Relaxed structures from a DFT study of interstitial F in amorphous In-Zn oxide (In:Zn = 1:5)

They can include metastable forms and reference structures, such as a clean host or a free molecule. Learned potentials proposed many of the starting structures, and made any amorphous part.

A periodic cell (FIn12O78Zn60, charge -1), relaxed in r2SCAN:
151
Lattice="12.3083 0 0 0 12.3083 0 0 0 12.3083" pbc="T T T"
Zn 9.762 8.437 0.046
O 0.471 0.205 0.146
O 2.831 4.893 0.05
Zn 7.397 6.216 0.141
Zn 6.166 0.058 0.297
Zn 8.55 11.099 0.312
O 9.517 5.411 0.462
Zn 6.377 2.912 0.572
Zn 9.364 1.908 0.989
O 0.301 6.887 1.004
Zn 11.284 11.626 1.035
O 3.114 1.341 1.08
O 3.093 8.013 1.136
Zn 3.331 10.092 1.069
O 4.948 3.954 1.287
O 4.966 10.983 1.325
Zn 3.134 3.267 1.366
In 0.787 8.828 1.61
In 2.202 6.049 1.657
Zn 1.506 0.391 1.762
O 7.944 2.926 1.774
Zn 4.99 7.518 1.756
O 9.75 7.903 1.882
In 10.934 6.028 1.984
O 10.396 0.717 2.137
O 6.026 1.011 2.096
Zn 8.414 4.694 2.094
O 6.975 6.045 2.132
F 11.128 3.736 2.216
O 8.339 10.695 2.219
O 11.795 10.239 2.37
O 1.93 4.173 2.519
Zn 6.459 10.484 2.473
O 2.569 11.176 2.606
In 4.258 0.205 2.708
Zn 7.915 7.653 2.777
Zn 5.418 4.907 2.895
O 6.171 8.592 2.899
O 4.021 6.264 2.974
Zn 9.918 9.523 2.984
Zn 11.467 2.051 3.12
Zn 6.936 2.193 3.317
Zn 9.104 12.147 3.282
O 0.587 0.798 3.455
O 9.403 5.49 3.504
O 1.471 8.306 3.527
O 12.149 5.783 3.747
Zn 12.047 11.31 4.032
O 5.822 3.521 4.223
Zn 2.274 10.021 4.17
Zn 1.44 4.538 4.284
Zn 3.093 7.24 4.328
O 8.131 1.07 4.366
O 10.199 10.958 4.414
O 5.754 11.148 4.381
O 8.793 8.463 4.457
Zn 10.805 4.647 4.602
O 3.665 0.877 4.739
Zn 5.669 9.119 4.691
Zn 0.344 7.296 4.833
O 10.95 2.741 4.903
Zn 8.873 6.639 5.024
O 3.701 8.981 4.954
In 1.63 0.961 5.306
O 1.975 6.084 5.42
O 1.198 11.147 5.363
Zn 4.654 2.456 5.506
O 1.534 3.063 5.507
Zn 7.155 12.14 5.469
Zn 9.276 2.083 5.552
Zn 4.577 11.791 5.847
Zn 6.374 4.418 5.91
O 11.737 8.598 5.905
In 9.71 9.662 6.016
O 10.329 5.841 6.117
O 7.482 5.948 6.234
O 8.027 3.378 6.353
O 5.842 1.101 6.456
Zn 12.209 2.852 6.492
O 5.798 8.675 6.569
O 4.515 4.042 6.668
O 8.014 10.896 6.677
Zn 2.869 5.179 6.907
Zn 3.786 8.632 6.868
Zn 0.509 9.99 6.898
Zn 10.941 7.356 7.209
O 0.871 1.184 7.345
O 9.247 1.245 7.316
Zn 6.948 7.388 7.32
O 11.068 10.895 7.279
In 9.071 4.808 7.426
O 9.127 8.106 7.519
Zn 7.351 1.936 7.609
O 10.989 3.719 7.706
O 3.443 6.907 7.747
Zn 6.47 10.156 7.662
O 4.638 11.065 7.655
O 2.179 9.416 7.811
Zn 9.381 11.748 7.885
Zn 5.055 0.569 8.354
O 1.757 4.258 8.362
O 12.294 6.858 8.395
Zn 12.207 4.939 8.519
Zn 1.758 7.63 8.533
Zn 12.182 12.156 8.452
Zn 10.275 2.199 8.636
Zn 1.903 2.269 8.62
Zn 4.662 3.66 8.631
O 6.564 3.362 8.808
O 3.818 1.886 8.966
O 6.838 0.515 9.09
O 6.559 6.777 9.146
Zn 3.341 10.37 9.134
Zn 4.577 6.831 9.304
O 7.198 9.441 9.312
O 9.082 5.549 9.408
In 8.7 7.742 9.558
O 0.288 10.694 9.645
O 11.518 1.196 9.705
Zn 7.1 4.973 9.743
O 9.462 11.501 9.794
O 8.961 2.72 10.035
O 4.163 5.013 9.974
Zn 7.543 11.283 10.005
O 4.178 8.744 10.137
Zn 7.086 2.09 10.314
Zn 10.884 10.225 10.316
O 1.728 6.995 10.441
In 2.011 4.789 10.482
O 12.002 4.967 10.533
Zn 12.053 6.98 10.486
O 10.588 8.211 10.543
O 3.115 11.719 10.509
O 1.811 2.543 10.696
Zn 9.78 0.939 10.793
In 3.533 1.345 11.131
In 10.054 4.256 11.102
In 6.116 8.786 11.067
Zn 1.302 11.277 11.133
Zn 0.119 1.86 11.371
Zn 2.805 8.202 11.478
O 5.581 1.64 11.553
O 6.816 4.534 11.603
O 8.028 7.864 11.577
O 6.817 10.687 11.731
Zn 4.827 5.144 11.903
O 10.733 2.471 12.041
O 8.292 0.684 12.115
O 5.455 7.092 12.206
O 10.292 10.372 12.238
O 1.719 9.77 12.283

A periodic cell (FIn12O78Zn60, charge -1), relaxed in HSE06:
151
Lattice="12.3083 0 0 0 12.3083 0 0 0 12.3083" pbc="T T T"
O 2.82 4.904 0.037
Zn 9.754 8.433 0.034
Zn 7.372 6.223 0.13
O 0.464 0.199 0.151
Zn 6.153 0.056 0.297
Zn 8.536 11.099 0.324
O 9.552 5.408 0.458
Zn 6.36 2.91 0.586
Zn 9.349 1.898 0.984
O 0.316 6.895 1.041
Zn 11.278 11.616 1.036
O 3.103 1.351 1.082
O 3.107 8.017 1.137
Zn 3.336 10.087 1.093
O 4.934 3.963 1.28
O 4.966 10.998 1.342
Zn 3.121 3.28 1.356
In 2.219 6.059 1.641
In 0.791 8.829 1.619
Zn 1.5 0.391 1.763
O 7.941 2.933 1.775
Zn 5.007 7.514 1.756
O 9.759 7.901 1.872
In 10.942 6.036 1.991
O 10.386 0.713 2.134
O 6.009 1.023 2.105
Zn 8.429 4.705 2.062
O 6.98 6.048 2.118
F 11.145 3.733 2.218
O 8.332 10.698 2.227
O 11.8 10.231 2.367
O 1.94 4.206 2.512
Zn 6.451 10.491 2.502
O 2.578 11.189 2.613
In 4.241 0.229 2.687
Zn 7.924 7.655 2.771
Zn 5.418 4.905 2.886
O 6.179 8.592 2.907
O 4.026 6.268 2.965
Zn 9.916 9.52 2.983
Zn 11.453 2.044 3.126
Zn 6.946 2.192 3.318
Zn 9.113 12.139 3.292
O 0.579 0.796 3.459
O 9.401 5.503 3.488
O 1.477 8.318 3.524
O 12.138 5.783 3.753
Zn 12.048 11.306 4.028
O 5.831 3.527 4.225
Zn 2.286 10.024 4.173
Zn 1.437 4.542 4.277
Zn 3.096 7.243 4.316
O 8.135 1.065 4.371
O 10.204 10.949 4.42
O 5.773 11.136 4.406
O 8.81 8.46 4.459
Zn 10.788 4.649 4.591
O 3.662 0.879 4.729
Zn 5.669 9.116 4.702
Zn 0.358 7.295 4.827
O 10.93 2.743 4.9
Zn 8.884 6.638 5.027
O 3.704 8.976 4.961
In 1.632 0.96 5.293
O 1.987 6.084 5.411
O 1.206 11.154 5.357
Zn 4.664 2.458 5.498
O 1.514 3.048 5.482
Zn 7.165 12.137 5.48
Zn 9.264 2.084 5.568
Zn 4.586 11.803 5.841
Zn 6.38 4.416 5.916
O 11.738 8.594 5.902
In 9.715 9.659 6.016
O 10.332 5.838 6.119
O 7.489 5.946 6.23
O 8.032 3.386 6.379
O 5.843 1.1 6.458
Zn 12.196 2.828 6.478
O 5.8 8.666 6.578
O 4.518 4.038 6.672
O 8.025 10.885 6.68
Zn 2.879 5.187 6.906
Zn 3.785 8.634 6.873
Zn 0.511 9.991 6.883
Zn 10.944 7.358 7.204
O 0.878 1.182 7.332
O 9.241 1.245 7.327
Zn 6.95 7.376 7.32
O 11.068 10.891 7.277
In 9.081 4.819 7.418
O 9.133 8.109 7.525
Zn 7.35 1.938 7.625
O 10.99 3.721 7.694
Zn 6.476 10.147 7.66
O 4.641 11.067 7.653
O 3.445 6.91 7.751
O 2.176 9.418 7.818
Zn 9.383 11.746 7.884
Zn 5.061 0.565 8.354
O 1.762 4.257 8.368
O 12.299 6.85 8.384
Zn 12.212 4.93 8.517
Zn 1.763 7.629 8.536
Zn 12.172 12.163 8.457
Zn 10.262 2.221 8.638
Zn 1.906 2.27 8.616
Zn 4.66 3.65 8.636
O 6.557 3.353 8.823
O 3.815 1.876 8.969
O 6.836 0.509 9.101
O 6.564 6.769 9.144
Zn 3.35 10.375 9.136
Zn 4.583 6.828 9.306
O 7.2 9.437 9.315
O 9.083 5.548 9.39
In 8.696 7.733 9.552
O 11.509 1.211 9.694
Zn 7.116 4.962 9.746
O 0.277 10.71 9.659
O 9.459 11.509 9.795
O 8.96 2.737 10.047
O 4.156 5.012 9.972
Zn 7.547 11.278 10.021
O 4.184 8.746 10.147
Zn 7.075 2.082 10.321
Zn 10.874 10.225 10.318
O 1.723 6.991 10.442
In 2.014 4.791 10.474
O 11.997 4.96 10.526
Zn 12.044 6.973 10.453
O 10.577 8.207 10.528
O 3.11 11.726 10.513
O 1.816 2.544 10.701
Zn 9.771 0.948 10.787
In 3.524 1.344 11.123
In 10.067 4.248 11.112
In 6.123 8.784 11.056
Zn 1.304 11.264 11.145
Zn 0.115 1.847 11.365
Zn 2.801 8.199 11.48
O 5.559 1.637 11.561
O 6.814 4.532 11.605
O 8.025 7.855 11.559
O 6.808 10.674 11.737
Zn 4.825 5.144 11.895
O 10.725 2.463 12.039
O 8.274 0.681 12.11
O 5.454 7.104 12.195
O 10.275 10.37 12.24
O 1.722 9.763 12.304
